Relaxed surfaces of MgCd7O8 (P-6m2)

Miller indices refer to the conventional cell with roughly a = 7.6 Å, c = 4.7 Å. A slab's termination, or an adsorbate's site, needn't be the most stable one. Unless it was free, the lattice is the bulk crystal's, which may come from another functional.

A (0001) slab (21 Cd, 3 Mg and 24 O atoms), relaxed in r2SCAN with the first 16 atoms held:
48
Lattice="7.6423 0 0 -3.8211 6.6184 0 0 0 26.0994" pbc="T T F"
Mg 0 0 11.878
Cd 3.821 0.031 11.878
O 1.768 1.021 11.878
O 5.874 1.021 11.878
Cd 1.938 3.294 11.878
Cd 5.705 3.294 11.878
O 0 4.412 11.878
O 3.821 4.576 11.878
O 0 0 14.222
O 3.821 0.02 14.222
Cd 1.879 1.085 14.222
Cd 5.763 1.085 14.222
O 1.928 3.299 14.222
O 5.715 3.299 14.222
Cd 0 4.412 14.222
Cd 3.821 4.448 14.222
Cd 3.821 0.027 7.181
O 1.793 1.035 7.188
O 5.85 1.035 7.188
Cd 1.934 3.296 7.181
Cd 5.709 3.296 7.181
O 0 4.412 7.166
O 3.821 4.548 7.188
Mg 0 0 7.408
O 0 0 9.512
O 3.821 0.013 9.543
Cd 1.901 1.097 9.537
Cd 5.742 1.097 9.537
O 1.922 3.303 9.543
O 5.72 3.303 9.543
Cd 0 4.412 9.518
Cd 3.821 4.424 9.537
Mg 0 0 16.57
Cd 3.821 0.029 16.568
O 1.778 1.026 16.563
O 5.864 1.026 16.563
Cd 1.935 3.295 16.568
Cd 5.707 3.295 16.568
O 0 4.412 16.567
O 3.821 4.565 16.563
O 0 0 18.762
O 3.821 0.01 18.93
Cd 1.895 1.094 18.897
Cd 5.748 1.094 18.897
O 1.919 3.304 18.93
O 5.723 3.304 18.93
Cd 0 4.412 18.903
Cd 3.821 4.431 18.897

A (11-20) slab (21 Cd, 3 Mg and 24 O atoms), relaxed in r2SCAN:
48
Lattice="4.6878 0 0 0 13.2368 0 0 0 25.8973" pbc="T T F"
O 2.344 9.96 7.126
Cd 0 10.074 7.272
Cd 2.344 12.112 7.358
O 0 12.235 7.458
Cd 2.344 8.745 8.989
O 0 8.768 9.048
O 2.344 6.535 9.085
Mg 0 0.039 9.17
O 2.344 0.039 9.159
O 0 2.04 9.242
Cd 2.344 2.177 9.235
Cd 0 6.585 9.233
O 0 12.172 10.906
Cd 0 3.343 11.035
Cd 0 9.902 11.006
O 2.344 9.881 10.972
Cd 2.344 12.1 11.011
O 2.344 3.367 11.057
Cd 2.344 5.581 11.071
O 0 5.612 11.22
O 0 2.179 12.949
Cd 2.344 2.184 12.949
Mg 0 6.664 12.949
O 2.344 6.673 12.949
O 0 8.701 12.949
Cd 2.344 8.848 12.949
Cd 0 13.184 12.949
O 2.344 13.186 12.949
O 0 5.612 14.678
O 2.344 3.367 14.841
Cd 2.344 5.581 14.827
Cd 0 3.343 14.862
Cd 0 9.902 14.891
O 2.344 9.881 14.925
Cd 2.344 12.1 14.886
O 0 12.172 14.991
Mg 0 0.039 16.727
O 2.344 0.039 16.738
O 0 2.04 16.656
Cd 2.344 2.177 16.663
Cd 0 6.585 16.664
O 2.344 6.535 16.812
O 0 8.768 16.849
Cd 2.344 8.745 16.908
O 0 12.235 18.439
Cd 2.344 12.112 18.539
Cd 0 10.074 18.626
O 2.344 9.96 18.772

A (10-10) slab (14 Cd, 2 Mg and 16 O atoms), relaxed in r2SCAN with the first 16 atoms held:
32
Lattice="4.6878 0 0 0 7.6423 0 0 0 25.4083" pbc="T T F"
O 0 3.821 10.317
Cd 2.344 3.821 10.445
O 0 0 10.481
Cd 2.344 0 10.481
Cd 0 1.938 11.6
O 2.344 1.928 11.594
Cd 0 5.705 11.6
O 2.344 5.715 11.594
Cd 2.344 1.879 13.808
Cd 2.344 5.763 13.808
O 0 1.768 13.873
O 0 5.874 13.873
Mg 0 0 14.893
O 2.344 0 14.893
Cd 0 3.821 14.862
O 2.344 3.821 14.874
Cd 2.344 1.942 7.262
O 0 2.049 7.342
O 0 5.593 7.342
Cd 2.344 5.7 7.262
Cd 0 0 8.208
O 2.344 0 8.221
Mg 0 3.821 8.275
O 2.344 3.821 8.264
O 0 0 16.913
Cd 2.344 0 17.09
O 0 3.821 17.115
Cd 2.344 3.821 17.148
Cd 0 1.87 18.091
Cd 0 5.772 18.091
O 2.344 1.891 18.214
O 2.344 5.752 18.214

A (10-12) slab (35 Cd, 5 Mg and 40 O atoms), relaxed in r2SCAN with the first 32 atoms held:
80
Lattice="7.6423 0 0 0 14.0424 0 0 0 26.876" pbc="T T F"
Cd 1.879 3.37 11.587
Cd 5.763 3.37 11.587
O 2.053 10.331 11.609
O 5.59 10.331 11.609
O 0 2.347 11.95
O 3.821 2.366 11.943
Cd 0 9.398 11.939
Mg 3.821 9.369 11.95
O 3.821 7.444 12.631
Cd 0 0.302 12.674
Cd 3.821 0.268 12.686
O 0 7.289 12.686
Cd 1.938 6.235 13.06
Cd 5.705 6.235 13.06
O 1.893 13.261 13.058
O 5.749 13.261 13.058
O 1.768 4.092 13.818
O 5.874 4.092 13.818
Cd 1.942 11.174 13.797
Cd 5.701 11.174 13.797
Cd 3.821 3.159 14.149
Mg 0 3.13 14.159
O 0 10.17 14.153
O 3.821 10.151 14.159
O 0 1.205 14.841
O 3.821 1.05 14.896
Cd 0 8.071 14.896
Cd 3.821 8.105 14.884
O 1.928 7.022 15.267
O 5.715 7.022 15.267
Cd 1.884 14.038 15.269
Cd 5.759 14.038 15.269
Cd 0 7.563 7.492
O 2.038 8.155 7.506
O 5.605 8.155 7.506
Mg 3.821 7.419 7.717
O 0 5.462 8.328
O 3.821 5.518 8.321
Cd 1.91 4.497 8.65
Cd 5.732 4.497 8.65
O 1.785 2.402 9.431
O 5.857 2.402 9.431
Cd 1.952 9.306 9.36
Cd 5.69 9.306 9.36
Cd 3.821 1.54 9.732
O 0 8.59 9.85
Mg 0 1.571 9.953
O 3.821 8.533 9.997
Cd 0 6.442 10.448
O 0 13.613 10.434
Cd 3.821 6.405 10.511
O 3.821 13.476 10.462
O 1.906 5.436 10.889
O 5.736 5.436 10.889
Cd 1.889 12.498 10.868
Cd 5.753 12.498 10.868
Cd 1.892 4.903 15.98
Cd 5.75 4.903 15.98
O 2.037 11.94 15.997
O 5.606 11.94 15.997
O 0 3.877 16.229
Cd 0 11.063 16.349
O 3.821 3.951 16.379
Mg 3.821 11.057 16.36
O 3.821 9.137 16.925
O 0 8.934 16.973
Cd 0 1.865 17.096
Cd 3.821 1.852 17.1
Cd 1.955 8.138 17.429
Cd 5.688 8.138 17.429
O 1.903 0.867 17.476
O 5.739 0.867 17.476
Cd 1.924 12.835 18.218
Cd 5.719 12.835 18.218
O 3.821 11.832 18.379
O 0 11.893 18.542
Cd 0 9.793 19.338
Cd 3.821 9.838 19.334
O 1.92 8.914 19.455
O 5.722 8.914 19.455
